Relaxed surfaces of Rb2PdP2 (Cmcm)

Miller indices refer to the conventional cell with roughly a = 6.5 Å, b = 14.2 Å, c = 6.0 Å. A slab's termination, or an adsorbate's site, needn't be the most stable one. Unless it was free, the lattice is the bulk crystal's, which may come from another functional.

A (110) slab (12 P, 6 Pd and 12 Rb atoms), relaxed in r2SCAN+rVV10:
30
Lattice="5.9871 0 0 0 7.9053 0 0 0 32.7514" pbc="T T F"
Rb 1.497 0.71 8.071
P 1.497 3.876 8.883
Rb 4.49 5.335 8.953
P 4.49 0.928 9.859
Pd 0.001 2.748 10.439
Pd 2.993 2.748 10.439
P 1.497 4.546 10.931
Rb 1.497 7.819 11.672
P 4.49 1.617 11.931
Rb 4.49 5.104 12.886
Rb 1.497 2.929 13.935
P 1.497 6.372 14.769
Rb 4.49 0.245 15.078
P 4.49 3.541 15.992
Pd 0 5.388 16.376
Pd 2.994 5.388 16.376
P 1.497 7.235 16.76
Rb 1.497 2.625 17.674
P 4.49 4.403 17.982
Rb 4.49 7.847 18.816
Rb 1.497 5.671 19.865
P 1.497 1.253 20.821
Rb 4.49 2.956 21.079
P 4.49 6.229 21.82
Pd 2.994 0.122 22.313
Pd 5.986 0.122 22.313
P 1.497 1.942 22.892
Rb 1.497 5.44 23.798
P 4.49 6.9 23.868
Rb 4.49 2.16 24.681

A (010) slab (8 P, 4 Pd and 8 Rb atoms), relaxed in r2SCAN+rVV10:
20
Lattice="5.9871 0 0 0 6.5262 0 0 0 29.1854" pbc="T T F"
Rb 4.49 0 8.017
P 1.497 1.085 9.426
P 1.497 5.441 9.426
Rb 4.49 3.263 9.921
Pd 0 0 10.983
Pd 2.993 0 10.983
Rb 1.497 3.263 12.179
P 4.49 1.085 12.534
P 4.49 5.441 12.534
Rb 1.497 0 14.031
Rb 4.49 3.263 15.154
P 1.497 2.178 16.651
P 1.497 4.348 16.651
Rb 4.49 0 17.007
Pd 0 3.263 18.202
Pd 2.994 3.263 18.202
Rb 1.497 0 19.264
P 4.49 2.178 19.76
P 4.49 4.348 19.76
Rb 1.497 3.263 21.168

A (100) slab (16 P, 8 Pd and 16 Rb atoms), relaxed in r2SCAN+rVV10:
40
Lattice="5.9871 0 0 0 14.4009 0 0 0 27.8582" pbc="T T F"
P 1.497 1.425 8.21
P 4.49 12.976 8.21
Rb 4.49 2.701 8.387
Rb 1.497 11.7 8.387
Rb 1.497 5.248 9.294
Rb 4.49 9.153 9.294
Pd 0 0 9.397
Pd 2.994 0 9.397
P 1.497 1.657 10.373
P 4.49 12.744 10.373
P 4.49 5.647 10.852
P 1.497 8.754 10.852
Pd 0 7.2 11.954
Pd 2.994 7.2 11.954
Rb 4.49 1.186 12.327
Rb 1.497 13.215 12.327
Rb 1.497 4.113 12.552
Rb 4.49 10.288 12.552
P 4.49 5.688 13.031
P 1.497 8.713 13.031
P 1.497 1.513 14.827
P 4.49 12.888 14.827
Rb 4.49 3.088 15.306
Rb 1.497 11.313 15.306
Rb 1.497 6.015 15.531
Rb 4.49 8.386 15.531
Pd 0 0 15.904
Pd 2.994 0 15.904
P 1.497 1.553 17.006
P 4.49 12.848 17.006
P 4.49 5.543 17.485
P 1.497 8.858 17.485
Pd 0 7.2 18.461
Pd 2.994 7.2 18.461
Rb 4.49 1.953 18.564
Rb 1.497 12.448 18.564
Rb 1.497 4.5 19.471
Rb 4.49 9.901 19.471
P 4.49 5.776 19.648
P 1.497 8.625 19.648

A (130) slab (12 P, 6 Pd and 12 Rb atoms), relaxed in r2SCAN+rVV10 with the first 13 atoms held:
30
Lattice="5.9871 0 0 0 12.1522 0 0 0 28.9758" pbc="T T F"
P 4.49 3.58 12.285
P 1.497 8.916 12.383
Rb 1.497 1.817 12.852
Rb 1.497 5.544 13.292
P 1.497 10.664 13.669
Pd 0 8.877 14.268
Pd 2.994 8.877 14.268
P 4.49 7.09 14.867
Rb 4.49 0.057 15.244
Rb 4.49 3.784 15.684
P 4.49 8.837 16.152
P 1.497 2.021 16.25
Rb 1.497 7.074 16.719
Rb 4.49 2.806 7.596
P 1.497 3.765 8.579
P 1.497 5.487 9.81
Pd 0.045 3.688 10.481
Pd 2.949 3.688 10.481
P 4.49 1.869 10.966
Rb 4.49 6.869 11.125
Rb 4.49 10.676 11.624
Rb 1.497 10.784 17.002
P 1.497 3.807 17.509
Pd 0.008 2.017 18.156
Pd 2.986 2.017 18.156
Rb 4.49 5.435 18.686
P 4.49 0.26 18.783
P 4.49 2.018 20.058
Rb 1.497 12.049 20.436
Rb 1.497 3.652 20.942
